Relaxed crystal structures

SrS (Fm-3m), relaxed in HSE06:
{"group": "Fm-3m", "cell": {"a": 6.033}, "sites": [["Sr", "4a", 0, 0, 0], ["S", "4b", 0.5, 0.5, 0.5]]}

SrCN2 (I4/mcm), relaxed in HSE06:
{"group": "I4/mcm", "cell": {"a": 5.776, "c": 6.72}, "sites": [["Sr", "4a", 0, 0, 0.25], ["C", "4d", 0, 0.5, 0], ["N", "8h", 0.15, 0.65, 0]]}

SrCaS2 (P4/mmm), relaxed in HSE06:
{"group": "P4/mmm", "cell": {"a": 4.161, "c": 5.882}, "sites": [["Sr", "1a", 0, 0, 0], ["Ca", "1d", 0.5, 0.5, 0.5], ["S", "1c", 0.5, 0.5, 0], ["S", "1b", 0, 0, 0.5]]}

SrAgSF (P4/nmm), relaxed in HSE06:
{"group": "P4/nmm", "origin": 2, "cell": {"a": 4.088, "c": 9.1}, "sites": [["Sr", "2c", 0.25, 0.25, 0.1549], ["Ag", "2b", 0.75, 0.25, 0.5], ["S", "2c", 0.25, 0.25, 0.6913], ["F", "2a", 0.75, 0.25, 0]]}

LiSrSF (P4/nmm), relaxed in HSE06:
{"group": "P4/nmm", "origin": 2, "cell": {"a": 3.987, "c": 8.827}, "sites": [["Sr", "2c", 0.25, 0.25, 0.1638], ["Li", "2b", 0.75, 0.25, 0.5], ["S", "2c", 0.25, 0.25, 0.6605], ["F", "2a", 0.75, 0.25, 0]]}

LiSrSF (P4/nmm), relaxed in r2SCAN:
{"group": "P4/nmm", "origin": 2, "cell": {"a": 3.985, "c": 8.815}, "sites": [["Sr", "2c", 0.25, 0.25, 0.1635], ["Li", "2b", 0.75, 0.25, 0.5], ["S", "2c", 0.25, 0.25, 0.6616], ["F", "2a", 0.75, 0.25, 0]]}

LiSrSeF (P4/nmm), relaxed in HSE06:
{"group": "P4/nmm", "origin": 2, "cell": {"a": 4.102, "c": 9.083}, "sites": [["Sr", "2c", 0.25, 0.25, 0.1542], ["Li", "2b", 0.75, 0.25, 0.5], ["Se", "2c", 0.25, 0.25, 0.6685], ["F", "2a", 0.75, 0.25, 0]]}

LiSr2AlO4 (I-4), relaxed in HSE06:
{"group": "I-4", "cell": {"a": 5.533, "c": 7.083}, "sites": [["Al", "2a", 0, 0, 0], ["Li", "2c", 0, 0.5, 0.25], ["Sr", "2b", 0, 0, 0.5], ["Sr", "2d", 0, 0.5, 0.75], ["O", "8g", 0.1681, 0.2235, 0.125]]}

SrMgO2 (P4/nmm), relaxed in HSE06:
{"group": "P4/nmm", "origin": 2, "cell": {"a": 3.815, "c": 7.505}, "sites": [["Sr", "2c", 0.25, 0.25, 0.8294], ["Mg", "2c", 0.25, 0.25, 0.4169], ["O", "2c", 0.25, 0.25, 0.1505], ["O", "2b", 0.75, 0.25, 0.5]]}

Sr4CaO5 (C2/m), relaxed in HSE06:
{"group": "C2/m", "cell": {"a": 11.933, "b": 3.594, "c": 8.818, "beta": 119.52}, "sites": [["Ca", "2a", 0, 0, 0], ["Sr", "4i", 0.2019, 0, 0.8028], ["Sr", "4i", 0.4013, 0, 0.605], ["O", "2c", 0, 0, 0.5], ["O", "4i", 0.1956, 0, 0.2913], ["O", "4i", 0.4048, 0, 0.0946]]}
